Relaxed structures: Sr2MgSb2

In Sr2MgSb2, every Mg atom was replaced by Ca or Cd. Each began in the structure of Sr2MgSb2, and the atoms and the lattice relaxed within its symmetry.

Sr2MgSb2 (Cmc21), relaxed in r2SCAN (our DFT code):
{"group": "Cmc2_1", "cell": {"a": 4.775, "b": 17.885, "c": 8.033}, "sites": [["Mg", "4a", 0, 0.4055, 0.8458], ["Sb", "4a", 0, 0.171, 0.2589], ["Sb", "4a", 0, 0.4368, 0.2087], ["Sr", "4a", 0, 0.0303, 0.9993], ["Sr", "4a", 0, 0.2029, 0.6696]]}

Sr2MgSb2 (Cmc21), relaxed in mBEEF (VASP):
{"group": "Cmc2_1", "cell": {"a": 4.77, "b": 17.904, "c": 8.089}, "sites": [["Mg", "4a", 0, 0.4065, 0.8466], ["Sb", "4a", 0, 0.1705, 0.2611], ["Sb", "4a", 0, 0.4372, 0.2074], ["Sr", "4a", 0, 0.031, 0.9999], ["Sr", "4a", 0, 0.2033, 0.6672]]}

Sr2CaSb2 (Cmc21), relaxed in PBEsol (our DFT code):
{"group": "Cmc2_1", "cell": {"a": 4.936, "b": 18.455, "c": 7.903}, "sites": [["Ca", "4a", 0, 0.3994, 0.6603], ["Sb", "4a", 0, 0.1811, 0.2619], ["Sb", "4a", 0, 0.4361, 0.2774], ["Sr", "4a", 0, 0.0309, 0.4945], ["Sr", "4a", 0, 0.1989, 0.8238]]}

Sr2CaSb2 (Cmc21), relaxed in mBEEF (VASP):
{"group": "Cmc2_1", "cell": {"a": 4.951, "b": 18.711, "c": 8.318}, "sites": [["Ca", "4a", 0, 0.4009, 0.6526], ["Sb", "4a", 0, 0.1817, 0.2517], ["Sb", "4a", 0, 0.4383, 0.2828], ["Sr", "4a", 0, 0.0374, 0.4932], ["Sr", "4a", 0, 0.2003, 0.8375]]}

Sr2CdSb2 (Cmc21), relaxed in r2SCAN (our DFT code):
{"group": "Cmc2_1", "cell": {"a": 4.77, "b": 17.954, "c": 7.965}, "sites": [["Cd", "4a", 0, 0.4069, 0.844], ["Sb", "4a", 0, 0.1727, 0.2515], ["Sb", "4a", 0, 0.4339, 0.215], ["Sr", "4a", 0, 0.0278, 0.0027], ["Sr", "4a", 0, 0.203, 0.6689]]}

Sr2CdSb2 (Cmc21), relaxed in mBEEF (VASP):
{"group": "Cmc2_1", "cell": {"a": 4.762, "b": 17.951, "c": 8.041}, "sites": [["Cd", "4a", 0, 0.4069, 0.8462], ["Sb", "4a", 0, 0.172, 0.2551], ["Sb", "4a", 0, 0.4349, 0.2127], ["Sr", "4a", 0, 0.029, 0.0028], ["Sr", "4a", 0, 0.2031, 0.6655]]}

Sr2CdSb2 (Cmc21), held on the lattice of Sr2MgSb2, relaxed in r2SCAN (our DFT code):
{"group": "Cmc2_1", "cell": {"a": 4.775, "b": 17.883, "c": 8.033}, "sites": [["Cd", "4a", 0, 0.4073, 0.6551], ["Sb", "4a", 0, 0.1726, 0.2462], ["Sb", "4a", 0, 0.4338, 0.2854], ["Sr", "4a", 0, 0.0284, 0.4973], ["Sr", "4a", 0, 0.2034, 0.8338]]}

Sr2CdSb2 (Cmc21), held on the lattice of Sr2MgSb2, relaxed in PBEsol (our DFT code):
{"group": "Cmc2_1", "cell": {"a": 4.747, "b": 17.691, "c": 7.864}, "sites": [["Cd", "4a", 0, 0.4072, 0.843], ["Sb", "4a", 0, 0.1729, 0.2509], ["Sb", "4a", 0, 0.4329, 0.2162], ["Sr", "4a", 0, 0.0267, 0.0028], ["Sr", "4a", 0, 0.2035, 0.6694]]}

Sr2CdSb2 (Cmc21), held on the lattice of Sr2MgSb2, relaxed in mBEEF (VASP):
{"group": "Cmc2_1", "cell": {"a": 4.77, "b": 17.903, "c": 8.09}, "sites": [["Cd", "4a", 0, 0.4072, 0.8464], ["Sb", "4a", 0, 0.1719, 0.2568], ["Sb", "4a", 0, 0.4348, 0.2124], ["Sr", "4a", 0, 0.0293, 0.0028], ["Sr", "4a", 0, 0.2034, 0.6639]]}
